Relaxed structures: I4/mmm ZrH2(112) on Fd-3m ZnFe2O4(110)

3 cells of ZrH2(112) on 1 of ZnFe2O4(110), with [1-31] along [1-10]; the film is strained by +3.3% and −2.3% in the plane and +0.2% along its normal. The learned potential PET-MAD placed the film on the substrate, for up to three pairs of terminations. DFT then relaxed up to 6 Å on each side of the interface, with the rest of the substrate held and the rest of the film rigid, and the same atoms of each slab alone.

The slab of Fd-3m ZnFe2O4(110) alone (32 Fe, 64 O and 16 Zn atoms), relaxed in r2SCAN+rVV10:
112
Lattice="5.9218 0 0 0 8.4461 0 0 0 38.4" pbc="T T F"
O 1.482 0.347 7.282
O 1.481 3.943 7.638
Fe 1.484 2.044 7.689
Zn 1.483 7.439 8.644
O 2.994 6.181 8.947
O 5.892 6.183 8.947
O 0.075 2.313 9.005
O 2.887 2.312 9.007
Fe 0.138 4.343 9.033
Fe 2.823 4.342 9.035
Zn 4.442 1.291 9.264
O 4.442 4.304 10.116
Fe 4.442 6.396 10.173
O 1.48 4.085 10.398
O 1.481 0.14 10.494
Fe 1.48 2.103 10.468
O 4.442 8.334 10.489
Zn 4.441 3.189 11.812
O 3.123 6.45 11.817
O 5.76 6.45 11.818
Fe 0.014 8.406 11.839
Fe 2.947 8.405 11.838
O 0.105 1.994 11.857
O 2.855 1.993 11.857
Zn 1.48 5.397 11.886
O 1.481 0.09 13.161
O 4.441 8.356 13.161
Fe 1.481 2.111 13.279
Fe 4.441 6.335 13.279
O 1.481 4.133 13.398
O 4.441 4.313 13.398
Zn 4.441 1.056 14.759
O 0.118 2.201 14.759
O 2.842 2.201 14.759
Fe 0 4.223 14.759
Fe 2.961 4.223 14.759
O 3.079 6.245 14.759
O 5.803 6.245 14.759
Zn 1.481 7.39 14.759
O 1.481 4.133 16.121
O 4.441 4.313 16.121
Fe 1.481 2.111 16.24
Fe 4.441 6.335 16.24
O 1.481 0.09 16.358
O 4.441 8.356 16.358
Fe 0 0 17.72
Fe 2.961 0 17.72
O 0.118 2.022 17.72
O 2.842 2.022 17.72
Zn 4.441 3.167 17.72
Zn 1.481 5.279 17.72
O 3.079 6.424 17.72
O 5.803 6.424 17.72
O 1.481 0.09 19.082
O 4.441 8.356 19.082
Fe 1.481 2.111 19.201
Fe 4.441 6.335 19.201
O 1.481 4.133 19.319
O 4.441 4.313 19.319
Zn 4.441 1.056 20.681
O 0.118 2.201 20.681
O 2.842 2.201 20.681
Fe 0 4.223 20.681
Fe 2.961 4.223 20.681
O 3.079 6.245 20.681
O 5.803 6.245 20.681
Zn 1.481 7.39 20.681
O 1.481 4.133 22.043
O 4.441 4.313 22.043
Fe 1.481 2.111 22.162
Fe 4.441 6.335 22.162
O 1.481 0.09 22.28
O 4.441 8.356 22.28
Fe 0 0 23.642
Fe 2.961 0 23.642
O 0.118 2.022 23.642
O 2.842 2.022 23.642
Zn 4.441 3.167 23.642
Zn 1.481 5.279 23.642
O 3.079 6.424 23.642
O 5.803 6.424 23.642
O 1.481 0.09 25.004
O 4.441 8.356 25.004
Fe 1.481 2.111 25.123
Fe 4.441 6.335 25.123
O 1.481 4.133 25.241
O 4.441 4.313 25.241
Zn 4.441 1.134 26.534
O 0.141 2.202 26.602
O 2.819 2.202 26.602
Fe 2.976 4.175 26.59
Fe 5.907 4.175 26.59
O 3.055 6.244 26.592
O 5.827 6.244 26.592
Zn 1.48 7.442 26.617
O 1.48 4.122 27.955
O 4.441 4.332 27.963
Fe 4.441 6.332 28.014
O 4.441 8.367 28.083
O 1.48 0.032 28.312
Fe 1.48 2.172 28.275
Zn 1.48 5.56 29.142
Fe 3.09 0.153 29.479
Fe 5.792 0.153 29.479
O 0.033 2 29.497
O 2.927 2 29.497
O 3.047 6.497 29.505
O 5.834 6.497 29.506
Zn 4.441 3.244 29.724
O 4.441 8.198 30.838
Fe 4.441 6.258 30.876
O 4.44 4.53 31.11

The strained slab of I4/mmm ZrH2(112) alone (42 H and 21 Zr atoms), relaxed in r2SCAN+rVV10:
63
Lattice="5.9218 0 0 0 8.4461 0 0 0 24" pbc="T T F"
H 0.28 0.019 6.975
H 2.36 1.518 6.981
H 4.228 2.834 6.975
H 0.386 4.333 6.981
H 2.254 5.649 6.975
H 4.334 7.149 6.981
Zr 4.278 0.773 7.294
Zr 2.304 3.589 7.294
Zr 0.33 6.404 7.294
Zr 1.34 0.734 8.613
Zr 5.288 3.549 8.613
Zr 3.314 6.365 8.613
H 5.344 1.484 8.763
H 1.286 2.801 8.76
H 3.37 4.299 8.763
H 5.234 5.616 8.76
H 1.396 7.115 8.763
H 3.26 8.431 8.76
H 2.353 1.384 10.349
H 4.341 2.795 10.348
H 0.379 4.199 10.349
H 2.367 5.61 10.348
H 4.327 7.015 10.349
H 0.393 8.426 10.348
Zr 4.335 0.678 10.38
Zr 2.361 3.494 10.38
Zr 0.388 6.309 10.38
Zr 1.412 0.621 12.011
H 5.371 1.338 12.012
H 1.4 2.721 12.011
Zr 5.36 3.436 12.011
H 3.397 4.153 12.012
H 5.348 5.536 12.011
Zr 3.386 6.252 12.011
H 1.423 6.969 12.012
H 3.374 8.351 12.011
Zr 4.444 0.521 13.645
Zr 2.47 3.336 13.645
Zr 0.496 6.152 13.645
H 2.466 1.23 13.665
H 4.444 2.632 13.665
H 0.492 4.046 13.665
H 2.47 5.447 13.665
H 4.44 6.861 13.665
H 0.496 8.262 13.665
H 5.545 1.192 15.262
H 1.486 2.507 15.264
H 3.571 4.007 15.262
H 5.434 5.323 15.264
H 1.597 6.823 15.262
H 3.46 8.138 15.264
Zr 1.54 0.444 15.405
Zr 5.488 3.259 15.405
Zr 3.514 6.075 15.405
Zr 4.535 0.397 16.703
Zr 2.561 3.212 16.703
Zr 0.587 6.027 16.703
H 2.607 1.151 17.077
H 4.48 2.471 17.077
H 0.633 3.966 17.077
H 2.506 5.286 17.077
H 4.581 6.781 17.077
H 0.532 8.102 17.077
